Relaxed structures from a DFT study of C on O's site next to a vacancy of O in HfO2 (Pca21)

They can include metastable forms and reference structures, such as a clean host or a free molecule. Learned potentials proposed many of the starting structures, and made any amorphous part.

A periodic cell (CHf48O94), relaxed in r2SCAN:
143
Lattice="-5.2462 -10.0603 5.0588 -5.2462 5.0301 -10.1176 5.2462 -5.0301 -10.1176" pbc="T T T"
Hf -0.337 -1.285 -17.626
O -1.454 -5.095 -16.461
O -1.354 0.285 -16.403
C -1.397 -2.498 -16.159
Hf 0.044 -3.842 -15.222
Hf -2.476 -6.249 -15.12
Hf -2.393 -0.987 -15.087
O -3.882 -5.233 -13.886
O -1.253 -4.836 -13.895
O -1.181 0.217 -13.893
O -3.875 -0.137 -13.845
O -4.459 -2.798 -13.494
O 0.668 -2.846 -13.405
O -4.539 -7.894 -13.343
O -1.92 -7.215 -13.328
O -1.941 -2.092 -13.244
Hf 2.424 -3.842 -12.696
Hf -2.788 -8.93 -12.634
Hf -5.41 -6.236 -12.607
Hf -0.158 -6.219 -12.649
Hf -2.786 -3.84 -12.639
Hf -0.163 -1.177 -12.607
Hf -2.814 1.213 -12.593
O -4.052 -10.29 -11.393
O -4.027 -5.21 -11.376
O 1.205 -5.195 -11.404
O -1.404 -4.834 -11.375
O 3.848 -4.775 -11.41
O -1.417 0.207 -11.367
O -1.408 -9.867 -11.347
O -4.063 -0.158 -11.341
O 1.915 -2.862 -10.857
O -5.945 -2.195 -10.863
O -3.31 -7.895 -10.824
O -5.924 -7.172 -10.787
O -0.672 -7.192 -10.792
O -3.337 -2.85 -10.84
O -0.685 -2.153 -10.789
O -3.333 2.188 -10.822
Hf 2.805 -6.169 -10.213
Hf -2.461 -11.237 -10.108
Hf -5.026 -8.876 -10.123
Hf 0.224 -8.88 -10.058
Hf -2.43 -6.205 -10.113
Hf -5.082 -3.87 -10.106
Hf 0.162 -3.862 -10.114
Hf -2.468 -1.157 -10.11
Hf -5.113 1.237 -10.094
O 1.422 -5.234 -8.866
O -3.82 -10.241 -8.845
O -1.176 -9.854 -8.809
O -3.819 -5.249 -8.849
O -6.454 -4.859 -8.844
O 4.007 -4.865 -8.839
O -1.205 -4.841 -8.849
O -3.826 -0.195 -8.833
O -6.408 0.152 -8.821
O -1.215 0.199 -8.848
O 3.45 -7.327 -8.677
O -1.906 -12.2 -8.277
O -4.519 -7.891 -8.281
O -7.165 -7.196 -8.285
O -1.868 -7.213 -8.291
O -4.525 -2.912 -8.302
O 0.708 -2.875 -8.292
O -7.132 -2.224 -8.343
O -1.924 -2.175 -8.302
O -4.498 2.213 -8.343
O 0.85 -7.871 -8.23
Hf -2.782 -8.887 -7.578
Hf 2.691 -8.829 -7.564
Hf -5.406 -6.209 -7.58
Hf -0.124 -6.219 -7.602
Hf -8.041 -3.864 -7.591
Hf -2.771 -3.88 -7.587
Hf 2.455 -3.867 -7.597
Hf -5.392 -1.24 -7.561
Hf -0.186 -1.175 -7.588
Hf -2.816 1.186 -7.584
Hf -0.12 -11.196 -7.547
O -4.037 -10.242 -6.306
O -1.447 -9.887 -6.286
O 1.227 -9.946 -6.273
O 1.274 -5.279 -6.292
O -9.284 -5.209 -6.34
O -3.999 -5.249 -6.319
O -1.366 -4.857 -6.316
O -6.657 -4.845 -6.313
O -4.067 -0.178 -6.321
O -1.434 0.195 -6.327
O -5.928 -7.198 -5.766
O -0.578 -7.22 -5.781
O -3.318 -2.872 -5.791
O 1.929 -2.88 -5.773
O -8.62 -2.804 -5.834
O -0.705 -2.164 -5.774
O -3.445 2.213 -5.779
O -0.66 -12.173 -5.716
O -3.279 -7.899 -5.749
O -5.946 -2.252 -5.735
Hf -2.419 -6.206 -5.05
Hf -5.055 -3.897 -5.05
Hf 0.173 -3.843 -5.052
Hf -2.488 -1.166 -5.07
Hf 0.167 -13.935 -5.038
Hf -2.481 -11.268 -5.049
Hf 0.015 -8.953 -4.956
Hf -5.077 -8.882 -5.044
Hf -7.7 -6.191 -5.04
O -3.845 -10.265 -3.78
O -3.797 -5.255 -3.777
O -9.03 -5.15 -3.846
O -6.427 -4.85 -3.77
O -1.204 -4.839 -3.778
O -3.867 -0.22 -3.791
O -1.248 0.219 -3.819
O -1.26 -9.906 -3.741
O -1.86 -7.252 -3.28
O -4.544 -2.883 -3.25
O 0.717 -2.811 -3.282
O -1.93 -2.16 -3.28
O -1.921 -12.249 -3.23
O -4.537 -7.892 -3.233
O -7.155 -7.195 -3.235
Hf -0.172 -1.139 -2.578
Hf -2.818 -8.891 -2.507
Hf -5.41 -6.202 -2.504
Hf -0.159 -6.185 -2.512
Hf -2.788 -3.844 -2.525
O -4.048 -10.254 -1.258
O -1.426 -9.873 -1.246
O -4.042 -5.213 -1.235
O -1.428 -4.846 -1.243
O -0.696 -2.161 -0.861
O -3.348 -2.831 -0.774
O -3.346 -7.874 -0.729
O -5.99 -7.217 -0.719
Hf -2.455 -11.242 0.013
Hf -5.089 -8.879 0
Hf -2.453 -6.212 0.023
O -3.835 -10.227 1.249
O -3.799 -5.25 1.304
O -4.553 -7.875 1.808

A periodic cell (CHf48O94, charge -2), relaxed in r2SCAN:
143
Lattice="-5.2462 -10.0603 5.0588 -5.2462 5.0301 -10.1176 5.2462 -5.0301 -10.1176" pbc="T T T"
Hf -0.127 -1.119 -17.642
O -1.423 -4.879 -16.434
O -1.48 0.165 -16.429
O -0.768 -2.247 -15.896
Hf 0.176 -3.868 -15.179
Hf -2.455 -1.19 -15.174
Hf -2.456 -6.239 -15.138
O -3.836 -5.205 -13.913
O -1.217 -4.822 -13.9
O -3.832 -0.186 -13.904
O -1.189 0.164 -13.904
O -4.528 -7.857 -13.425
O -4.552 -2.853 -13.355
O 0.698 -2.852 -13.363
O -1.906 -7.186 -13.342
O -1.942 -2.162 -13.334
Hf -2.859 -8.97 -12.555
Hf -5.407 -6.222 -12.639
Hf -0.186 -6.217 -12.641
Hf -2.799 -3.856 -12.645
Hf 2.448 -3.858 -12.645
Hf -0.176 -1.178 -12.647
Hf -2.785 1.173 -12.646
O -1.298 -9.807 -11.378
O -4.046 -5.173 -11.388
O 1.219 -5.217 -11.375
O -1.403 -4.81 -11.375
O 3.847 -4.835 -11.388
O -4.024 -0.186 -11.372
O -1.403 0.202 -11.378
C -3.996 -10.284 -11.273
O -3.356 -7.754 -10.871
O -5.966 -7.183 -10.863
O -0.672 -7.157 -10.785
O 1.925 -2.873 -10.807
O -3.318 -2.849 -10.809
O -5.935 -2.148 -10.822
O -0.684 -2.146 -10.788
O -3.316 2.166 -10.828
Hf -2.486 -11.178 -10.118
Hf -5.039 -8.912 -10.099
Hf 0.185 -8.886 -10.122
Hf -2.445 -6.175 -10.114
Hf 2.806 -6.204 -10.1
Hf 0.174 -3.859 -10.11
Hf -5.082 -3.848 -10.117
Hf -2.451 -1.158 -10.105
Hf -5.069 1.191 -10.092
O -6.462 -4.845 -8.859
O -1.209 0.198 -8.853
O -1.233 -9.851 -8.845
O -3.846 -5.22 -8.849
O 1.399 -5.23 -8.845
O -1.215 -4.803 -8.83
O 4.02 -4.807 -8.848
O -3.836 -0.19 -8.841
O -6.459 0.185 -8.848
O 0.682 -7.906 -8.276
O -7.16 -7.205 -8.312
O -1.929 -7.169 -8.297
O 3.292 -7.217 -8.329
O -4.552 -2.87 -8.284
O 0.693 -2.869 -8.284
O -7.17 -2.178 -8.312
O -1.939 -2.154 -8.276
O -4.543 2.162 -8.275
O -1.956 -12.197 -8.203
O -4.518 -7.91 -8.246
Hf -0.183 -11.234 -7.585
Hf -2.781 -8.904 -7.624
Hf 2.458 -8.884 -7.574
Hf -5.41 -6.213 -7.592
Hf -0.178 -6.207 -7.586
Hf -8.046 -3.868 -7.607
Hf -2.797 -3.857 -7.577
Hf 2.456 -3.863 -7.585
Hf -5.427 -1.177 -7.581
Hf -0.172 -1.171 -7.598
Hf -2.799 1.195 -7.559
O -4.013 -10.257 -6.384
O -9.269 -5.23 -6.355
O 1.203 -10.264 -6.318
O -1.396 -9.86 -6.312
O -4.035 -5.233 -6.318
O 1.188 -5.224 -6.314
O -6.653 -4.839 -6.334
O -1.42 -4.837 -6.311
O -4.034 -0.231 -6.322
O -1.396 0.178 -6.329
O -0.69 -12.219 -5.756
O 1.898 -7.9 -5.769
O -5.942 -7.199 -5.78
O -0.703 -7.192 -5.757
O -8.565 -2.87 -5.808
O 1.912 -2.863 -5.763
O -5.942 -2.185 -5.763
O -0.701 -2.165 -5.766
O -3.317 -7.911 -5.725
O -3.319 -2.878 -5.749
O -3.282 2.07 -5.694
Hf 0.179 -13.926 -5.064
Hf -2.441 -11.238 -5.072
Hf -5.065 -8.89 -5.077
Hf 0.164 -8.9 -5.063
Hf -7.695 -6.194 -5.058
Hf -2.454 -6.217 -5.054
Hf 0.167 -3.856 -5.059
Hf -2.46 -1.168 -5.061
Hf -5.085 -3.871 -5.044
O -9.1 -5.22 -3.851
O -3.842 -10.261 -3.824
O -1.217 -9.868 -3.786
O -3.832 -5.229 -3.789
O -6.458 -4.869 -3.801
O -1.21 -4.835 -3.787
O -3.848 -0.216 -3.781
O -1.224 0.206 -3.802
O -7.16 -7.207 -3.252
O -1.937 -12.215 -3.237
O -4.545 -7.902 -3.238
O -1.922 -7.186 -3.219
O -4.544 -2.881 -3.226
O 0.703 -2.865 -3.233
O -1.92 -2.165 -3.243
Hf -2.793 -8.893 -2.544
Hf -5.415 -6.201 -2.519
Hf -0.16 -6.192 -2.523
Hf -2.786 -3.861 -2.529
Hf -0.171 -1.166 -2.542
O -4.024 -10.255 -1.288
O -1.411 -9.839 -1.263
O -3.986 -5.241 -1.264
O -1.391 -4.82 -1.257
O -3.314 -7.901 -0.71
O -5.941 -7.198 -0.727
O -3.318 -2.862 -0.718
O -0.689 -2.158 -0.717
Hf -2.438 -11.237 -0.022
Hf -5.081 -8.881 -0.02
Hf -2.449 -6.197 -0.005
O -3.845 -10.26 1.242
O -3.838 -5.221 1.264
O -4.558 -7.896 1.803

A periodic cell (CHf48O94, charge -4), relaxed in r2SCAN:
143
Lattice="-5.2462 -10.0603 5.0588 -5.2462 5.0301 -10.1176 5.2462 -5.0301 -10.1176" pbc="T T T"
Hf -0.292 -1.226 -17.658
O -1.394 -4.979 -16.465
O -1.37 0.326 -16.472
C -1.035 -2.36 -16.077
Hf -2.472 -6.168 -15.173
Hf 0.103 -3.856 -15.208
Hf -2.601 -1.349 -15.15
O -3.924 -5.351 -13.867
O -1.223 -4.875 -13.889
O -3.948 -0.188 -13.851
O -1.258 0.221 -13.908
O -4.585 -7.93 -13.301
O -1.932 -7.213 -13.344
O 0.659 -2.878 -13.347
O -4.64 -2.902 -13.219
O -2.002 -2.083 -13.182
Hf -2.823 -3.866 -12.715
Hf 2.425 -3.837 -12.661
Hf -0.212 -1.168 -12.668
Hf -2.813 1.147 -12.659
Hf -2.801 -8.895 -12.634
Hf -5.436 -6.205 -12.628
Hf -0.172 -6.219 -12.632
O -4.029 -10.293 -11.395
O -1.406 -9.884 -11.39
O -4.022 -5.232 -11.369
O 1.196 -5.203 -11.372
O -1.41 -4.843 -11.38
O 3.84 -4.811 -11.419
O -1.408 0.21 -11.372
O -4.048 -0.184 -11.342
O -3.305 2.169 -10.852
O -3.321 -7.917 -10.791
O -5.926 -7.157 -10.763
O -0.7 -7.222 -10.82
O -3.311 -2.878 -10.786
O 1.938 -2.864 -10.823
O -5.952 -2.176 -10.807
O -0.672 -2.149 -10.787
Hf 2.802 -6.195 -10.172
Hf -2.471 -11.23 -10.128
Hf -5.112 -8.928 -10.143
Hf 0.228 -8.921 -10.091
Hf -2.413 -6.216 -10.093
Hf -5.057 -3.858 -10.124
Hf 0.153 -3.869 -10.092
Hf -2.452 -1.182 -10.123
Hf -5.097 1.212 -10.087
O -3.874 -10.268 -8.868
O -1.256 -9.848 -8.864
O 3.988 -4.831 -8.887
O -6.343 0.069 -8.906
O -1.199 0.197 -8.853
O -3.824 -5.257 -8.844
O 1.433 -5.256 -8.829
O -1.193 -4.853 -8.834
O -6.449 -4.837 -8.841
O -3.785 -0.192 -8.836
O 3.429 -7.322 -8.598
O -4.465 2.217 -8.373
O -1.932 -12.208 -8.295
O 0.78 -7.961 -8.34
O -4.552 -7.909 -8.275
O -7.183 -7.189 -8.272
O -4.532 -2.902 -8.293
O 0.696 -2.857 -8.3
O -7.174 -2.204 -8.289
O -1.92 -2.169 -8.288
O -1.869 -7.213 -8.241
Hf -0.142 -11.174 -7.588
Hf -2.796 -8.897 -7.603
Hf -5.42 -6.218 -7.595
Hf -8.056 -3.852 -7.571
Hf -2.758 -3.893 -7.598
Hf 2.456 -3.864 -7.572
Hf -5.404 -1.202 -7.593
Hf -0.164 -1.165 -7.594
Hf -2.798 1.181 -7.59
Hf -0.011 -6.324 -7.467
Hf 2.577 -8.511 -7.159
O -4.037 -10.256 -6.334
O 1.24 -10.127 -6.326
O -1.412 -9.869 -6.339
O -9.293 -5.222 -6.327
O -4.032 -5.234 -6.334
O 1.185 -5.095 -6.268
O -6.673 -4.855 -6.318
O -1.416 -4.846 -6.304
O -4.022 -0.209 -6.332
O -1.403 0.209 -6.333
O -3.303 -7.905 -5.758
O -5.921 -7.188 -5.753
O -3.315 -2.876 -5.774
O -8.59 -2.835 -5.775
O 1.91 -2.806 -5.762
O -5.962 -2.216 -5.762
O -0.709 -2.14 -5.782
O -3.336 2.155 -5.755
O -0.672 -12.195 -5.73
O -0.672 -7.172 -5.65
Hf -2.439 -11.221 -5.066
Hf -5.072 -8.895 -5.066
Hf -7.715 -6.21 -5.052
Hf -2.461 -6.195 -5.06
Hf -5.084 -3.87 -5.075
Hf -2.475 -1.155 -5.076
Hf 0.165 -13.919 -5.035
Hf 0.25 -8.851 -4.975
Hf 0.14 -3.824 -5.034
O -3.84 -10.251 -3.798
O -1.25 -9.854 -3.778
O -9.033 -5.16 -3.836
O -3.852 -5.237 -3.809
O -6.442 -4.842 -3.793
O -1.261 -4.812 -3.788
O -3.827 -0.237 -3.758
O -1.235 0.21 -3.823
O -4.557 -2.874 -3.271
O 0.714 -2.827 -3.256
O -1.916 -2.165 -3.282
O -1.937 -12.216 -3.227
O -4.55 -7.901 -3.235
O -7.149 -7.195 -3.24
O -1.965 -7.163 -3.211
Hf -2.805 -3.851 -2.556
Hf -0.177 -1.144 -2.563
Hf -2.791 -8.878 -2.523
Hf -5.411 -6.194 -2.534
Hf -0.211 -6.177 -2.49
O -4.036 -10.231 -1.268
O -1.412 -9.858 -1.254
O -4.016 -5.213 -1.299
O -1.431 -4.818 -1.267
O -3.355 -2.831 -0.801
O -0.691 -2.164 -0.824
O -3.323 -7.884 -0.688
O -5.955 -7.194 -0.714
Hf -2.444 -11.225 0.015
Hf -5.072 -8.863 0.004
Hf -2.449 -6.168 0.057
O -3.945 -5.369 1.207
O -3.837 -10.24 1.258
O -4.59 -7.93 1.866
